Relaxed crystal structures

TlNiF5 (C2/c), relaxed in r2SCAN+U:
{"group": "C2/c", "cell": {"a": 7.575, "b": 7.838, "c": 7.476, "beta": 119.02}, "sites": [["Tl", "4a", 0, 0, 0], ["Ni", "4b", 0, 0.5, 0], ["F", "4e", 0, 0.4357, 0.25], ["F", "8f", 0.0345, 0.2527, 0.9545], ["F", "8f", 0.1977, 0.0337, 0.3463]]}

LiNi2F5 (I41/amd), relaxed in r2SCAN+U:
{"group": "I4_1/amd", "origin": 2, "cell": {"a": 5.563, "c": 12.956}, "sites": [["Li", "4b", 0, 0.25, 0.375], ["Ni", "8c", 0, 0, 0], ["F", "4a", 0, 0.75, 0.125], ["F", "16h", 0, 0.5222, 0.298]]}

LiCuNiF5 (C2/c), relaxed in r2SCAN+U:
{"group": "C2/c", "cell": {"a": 7.823, "b": 7.797, "c": 7.48, "beta": 115.85}, "sites": [["Li", "4e", 0, 0.6086, 0.25], ["Ni", "4a", 0, 0, 0], ["Cu", "4d", 0.25, 0.75, 0], ["F", "4e", 0, 0.084, 0.25], ["F", "8f", 0.044, 0.7479, 0.0723], ["F", "8f", 0.2858, 0.9782, 0.1039]]}

NiSnF4 (Fdd2), relaxed in r2SCAN+U:
{"group": "Fdd2", "cell": {"a": 11.037, "b": 8.711, "c": 6.979}, "sites": [["Ni", "8a", 0, 0, 0], ["Sn", "8a", 0, 0, 0.496], ["F", "16b", 0.1495, 0.1476, 0.041], ["F", "16b", 0.1814, 0.1279, 0.466]]}

AgNi2F6 (P21/c), relaxed in r2SCAN+U:
{"group": "P2_1/n", "cell": {"a": 4.76, "b": 4.752, "c": 9.717, "beta": 91.45}, "sites": [["Ag", "2a", 0, 0, 0], ["Ni", "4e", -0.0011, 0.0156, 0.3319], ["F", "4e", 0.3225, 0.3084, 0.0028], ["F", "4e", 0.8024, 0.2386, 0.188], ["F", "4e", 0.1953, 0.8069, 0.1774]]}

LiNiFeF5 (C2/c), relaxed in r2SCAN+U:
{"group": "C2/c", "cell": {"a": 8.043, "b": 7.929, "c": 7.606, "beta": 121.41}, "sites": [["Li", "4e", 0, 0.6262, 0.25], ["Ni", "4a", 0, 0, 0], ["Fe", "4d", 0.25, 0.75, 0], ["F", "4e", 0, 0.1027, 0.25], ["F", "8f", 0.0363, 0.7586, 0.0763], ["F", "8f", 0.2887, 0.9814, 0.1197]]}

LiNi2F5 (I41/amd), relaxed in r2SCAN:
{"group": "I4_1/amd", "origin": 2, "cell": {"a": 5.555, "c": 12.909}, "sites": [["Li", "4b", 0, 0.25, 0.375], ["Ni", "8c", 0, 0, 0], ["F", "4a", 0, 0.75, 0.125], ["F", "16h", 0, 0.5228, 0.2978]]}

CsCuNiF6 (Imma), relaxed in r2SCAN+U:
{"group": "Imma", "cell": {"a": 7.173, "b": 7.208, "c": 10.247}, "sites": [["Cs", "4e", 0, 0.25, 0.6273], ["Cu", "4c", 0.25, 0.25, 0.25], ["Ni", "4a", 0, 0, 0], ["F", "4e", 0, 0.25, 0.3165], ["F", "4e", 0, 0.25, 0.9266], ["F", "16j", 0.198, 0.0623, 0.1267]]}

LiNiCoF5 (C2/c), relaxed in r2SCAN+U:
{"group": "C2/c", "cell": {"a": 7.926, "b": 7.928, "c": 7.553, "beta": 120.85}, "sites": [["Li", "4e", 0, 0.6242, 0.25], ["Ni", "4a", 0, 0, 0], ["Co", "4d", 0.25, 0.75, 0], ["F", "4e", 0, 0.1108, 0.25], ["F", "8f", 0.0477, 0.7583, 0.0843], ["F", "8f", 0.2873, 0.9864, 0.107]]}
